Orthorhombic La4Y4SnGe3C2 from first principles

La4Y4SnGe3C2 was modelled from La2Y2Sn2O (I4/mmm; itself a constructed crystal) by replacing 75% of the Sn by Ge in an ordered pattern, then replacing O by C.

VASP relaxed the cell in r2SCAN, with PBE PAW potentials (C, Ge_d, Y_sv, Sn_d, La), a 520 eV cutoff, Gaussian smearing of 0.1 eV. A copy was also relaxed with PBEsol (VASP) and the machine-learned potential MACE-MPA-0.

Computing times, on virtual CPUs of a shared AMD EPYC server
Method | k-points | One run
r2SCAN (VASP) | 5×5×5 | 5.5 min on 16 CPUs
PBEsol (VASP) | 5×5×5 | 2.9 min on 16 CPUs
MACE-MPA-0 | n/a | under 1 s on 1 CPU
One run is the wall time to compute the 14-atom cell from scratch, at fixed geometry with those k-points, plus any analysis of its bands, orbitals and charges, which differs between methods.

The formation energy's elemental references include diamond-cubic C. The density of states is a broadened average over interpolated bands, and can be 20% or more from the value at the Fermi level itself.

The crystal is orthorhombic (Amm2). Its primitive cell in POSCAR format:
La4Y4SnGe3C2
1.0
4.7864 4.7864 0
4.7869 -4.7869 0
-2.3932 -2.3932 -8.1302
C Y Ge Sn La
2 4 3 1 4
Direct
0.0025 0 0.0049
0.5005 0.5 0.0011
0.7497 0.2475 0.0031
0.2534 0.7525 0.0031
0.7497 0.7525 0.0031
0.2534 0.2475 0.0031
0.6316 0 0.2632
0.1302 0.5 0.2604
0.3692 0 0.7385
0.8656 0.5 0.7312
0.8328 0 0.6655
0.3325 0.5 0.6649
0.6621 0.5 0.3242
0.1669 0 0.3338

Formation energy (eV/atom): r2SCAN gives −0.891, PBEsol gives −0.728, MACE-MPA-0 gives −0.722
Volume per atom (Å³): r2SCAN gives 26.61, PBEsol gives 25.68, MACE-MPA-0 gives 26.34
Bulk modulus (GPa): MACE-MPA-0 gives 58
Density of states within 0.4 eV of E_F (states/eV per atom): r2SCAN gives 0.22, PBEsol gives 0.31

It has no band gap in r2SCAN, and the states at the Fermi level are mainly La d and Y d.

At 0 K, MACE-MPA-0 finds no imaginary vibration in a supercell of 56 atoms.